Relaxed crystal structures

Nb2PtTe6 (C2/m), relaxed in r2SCAN+D4:
{"group": "C2/m", "cell": {"a": 13.876, "b": 3.583, "c": 11.338, "beta": 117.94}, "sites": [["Pt", "2a", 0, 0, 0], ["Nb", "4i", 0.3281, 0, 0.7159], ["Te", "4i", 0.0004, 0, 0.7682], ["Te", "4i", 0.2138, 0, 0.1227], ["Te", "4i", 0.3362, 0, 0.46]]}

PtGa3Te (R-3m), relaxed in r2SCAN+D4:
{"group": "R-3m", "cell": {"a": 4.146, "c": 44.417}, "sites": [["Pt", "6c", 0, 0, 0.2915], ["Ga", "6c", 0, 0, 0.35], ["Ga", "6c", 0, 0, 0.0539], ["Ga", "6c", 0, 0, 0.235], ["Te", "6c", 0, 0, 0.1286]]}

Nb3Te2I6 (P3m1), relaxed in r2SCAN+D4:
{"group": "P3m1", "cell": {"a": 7.678, "c": 7.006}, "sites": [["Nb", "3d", 0.1375, 0.8625, 0.5], ["Te", "1a", 0, 0, 0.7922], ["Te", "1b", "1/3", "2/3", 0.2975], ["I", "3d", 0.5012, 0.4988, 0.7232], ["I", "3d", 0.8311, 0.1689, 0.2404]]}

Nb2TeBr3 (C2/m), relaxed in r2SCAN+D4:
{"group": "C2/m", "cell": {"a": 12.284, "b": 7.336, "c": 9.203, "beta": 129.44}, "sites": [["Nb", "4g", 0, 0.1939, 0], ["Nb", "4i", 0.2187, 0, 0.0148], ["Te", "4i", 0.2198, 0, 0.3105], ["Br", "4i", 0.6788, 0, 0.1847], ["Br", "8j", 0.9427, 0.2565, 0.2345]]}

Nb2TeBr3 (P-1), relaxed in r2SCAN+D4:
{"group": "P-1", "cell": {"a": 7.102, "b": 7.198, "c": 8.232, "alpha": 59.55, "beta": 77.59, "gamma": 60.15}, "sites": [["Nb", "2i", 0.0187, 0.1793, 0.0081], ["Nb", "2i", 0.5586, 0.1673, 0.0157], ["Te", "2i", 0.8604, 0.8894, 0.3065], ["Br", "2i", 0.3431, 0.9373, 0.2617], ["Br", "2i", 0.8368, 0.4707, 0.1931], ["Br", "2i", 0.3535, 0.456, 0.2096]]}

NbTeBr (C2/m), relaxed in r2SCAN+D4:
{"group": "C2/m", "cell": {"a": 15.063, "b": 3.503, "c": 6.387, "beta": 107.28}, "sites": [["Nb", "4i", 0.2459, 0, 0.8125], ["Te", "4i", 0.3969, 0, 0.1811], ["Br", "4i", 0.1521, 0, 0.3513]]}

NbTeCl (C2/m), relaxed in r2SCAN+D4:
{"group": "C2/m", "cell": {"a": 14.748, "b": 3.43, "c": 6.195, "beta": 107.11}, "sites": [["Nb", "4i", 0.2459, 0, 0.8071], ["Te", "4i", 0.4012, 0, 0.1837], ["Cl", "4i", 0.1585, 0, 0.3544]]}

NbTeI (C2/m), relaxed in r2SCAN+D4:
{"group": "C2/m", "cell": {"a": 15.013, "b": 3.661, "c": 6.611, "beta": 101.78}, "sites": [["Nb", "4i", 0.2452, 0, 0.8185], ["Te", "4i", 0.391, 0, 0.146], ["I", "4i", 0.1447, 0, 0.3731]]}

Nb2TeBr3 (P-1), relaxed in r2SCAN+D4:
{"group": "P-1", "cell": {"a": 7.002, "b": 12.507, "c": 7.762, "alpha": 109.7, "beta": 76.83, "gamma": 89.9}, "sites": [["Nb", "2i", 0.1356, 0.0931, 0.0163], ["Nb", "2i", 0.6126, 0.0941, 0.0128], ["Nb", "2i", 0.122, 0.5907, 0.0078], ["Nb", "2i", 0.6234, 0.5902, 0.0085], ["Te", "2i", 0.8013, 0.0984, 0.2961], ["Te", "2i", 0.3, 0.0956, 0.3073], ["Br", "2i", 0.0727, 0.3439, 0.2173], ["Br", "2i", 0.5692, 0.3443, 0.2166], ["Br", "2i", 0.8059, 0.5988, 0.275], ["Br", "2i", 0.3051, 0.5995, 0.2741], ["Br", "2i", 0.0757, 0.8216, 0.1902], ["Br", "2i", 0.5756, 0.8221, 0.1989]]}

Nb4Te3Br5 (P1), relaxed in r2SCAN+D4:
{"group": "P1", "cell": {"a": 7.057, "b": 7.24, "c": 8.44, "alpha": 58.09, "beta": 78.01, "gamma": 60.84}, "sites": [["Nb", "1a", 0.027, 0.182, 0.008], ["Nb", "1a", 0.9672, 0.8273, 0.9901], ["Nb", "1a", 0.5435, 0.1815, 0.0088], ["Nb", "1a", 0.4655, 0.8324, 0.9854], ["Te", "1a", 0.8587, 0.8914, 0.2981], ["Te", "1a", 0.1432, 0.1161, 0.7035], ["Te", "1a", 0.6441, 0.1167, 0.7041], ["Br", "1a", 0.3528, 0.9191, 0.2646], ["Br", "1a", 0.848, 0.4576, 0.1985], ["Br", "1a", 0.1527, 0.548, 0.8067], ["Br", "1a", 0.3521, 0.4574, 0.1991], ["Br", "1a", 0.6513, 0.5528, 0.7989]]}

Nb3Te2Br4 (C2/m), relaxed in r2SCAN+D4:
{"group": "C2/m", "cell": {"a": 14.782, "b": 10.664, "c": 6.293, "beta": 105.95}, "sites": [["Nb", "4i", 0.2407, 0, 0.8152], ["Nb", "8j", 0.2462, 0.3298, 0.8152], ["Br", "4i", 0.3824, 0, 0.1775], ["Te", "8j", 0.3995, 0.3308, 0.1835], ["Br", "4i", 0.1515, 0, 0.355], ["Br", "8j", 0.1504, 0.336, 0.3476]]}

Nb5Te2Br8 (C2/m), relaxed in r2SCAN+D4:
{"group": "C2/m", "cell": {"a": 14.73, "b": 17.618, "c": 6.219, "beta": 106.29}, "sites": [["Nb", "4i", 0.2443, 0, 0.8166], ["Nb", "8j", 0.2443, 0.2013, 0.8169], ["Nb", "8j", 0.2425, 0.3978, 0.8169], ["Br", "4i", 0.3866, 0, 0.1726], ["Te", "8j", 0.4013, 0.2003, 0.1804], ["Br", "8j", 0.3872, 0.401, 0.1721], ["Br", "4i", 0.145, 0, 0.3543], ["Br", "8j", 0.148, 0.1979, 0.3487], ["Br", "8j", 0.1474, 0.4022, 0.353]]}

Nb3Te2I4 (C2/m), relaxed in r2SCAN+D4:
{"group": "C2/m", "cell": {"a": 15.073, "b": 11.172, "c": 6.582, "beta": 102.07}, "sites": [["Nb", "4i", 0.2433, 0, 0.8219], ["Nb", "8j", 0.2448, 0.3298, 0.8229], ["I", "4i", 0.392, 0, 0.1581], ["Te", "8j", 0.3907, 0.3347, 0.1549], ["I", "4i", 0.1473, 0, 0.3675], ["I", "8j", 0.1451, 0.3328, 0.3635]]}

Nb3Te2Br4 (P-1), relaxed in r2SCAN+D4:
{"group": "P-1", "cell": {"a": 10.663, "b": 7.226, "c": 7.676, "alpha": 98.29, "beta": 76.8, "gamma": 60.48}, "sites": [["Nb", "2i", 0.0176, 0.1854, 0.0123], ["Nb", "2i", 0.6965, 0.1876, 0.0077], ["Nb", "2i", 0.3441, 0.1841, 0.0144], ["Te", "2i", 0.8018, 0.1939, 0.2997], ["Te", "2i", 0.136, 0.1906, 0.2999], ["Br", "2i", 0.4787, 0.1901, 0.2616], ["Br", "2i", 0.8276, 0.6634, 0.198], ["Br", "2i", 0.501, 0.6586, 0.1939], ["Br", "2i", 0.1645, 0.6515, 0.2018]]}

Nb3Te2Br4 (P-1), relaxed in r2SCAN+D4:
{"group": "P-1", "cell": {"a": 8.372, "b": 8.307, "c": 8.442, "alpha": 106.8, "beta": 107.55, "gamma": 107.02}, "sites": [["Nb", "2i", 0.2808, 0.0903, 0.0309], ["Nb", "2i", 0.0218, 0.2776, 0.0881], ["Nb", "2i", 0.086, 0.014, 0.2654], ["Br", "2i", 0.3703, 0.4466, 0.1518], ["Br", "2i", 0.1484, 0.3582, 0.4428], ["Br", "2i", 0.4407, 0.1511, 0.3727], ["Te", "2i", 0.3183, 0.7695, 0.9161], ["Te", "2i", 0.9206, 0.3181, 0.7642], ["Br", "2i", 0.775, 0.9176, 0.3018]]}
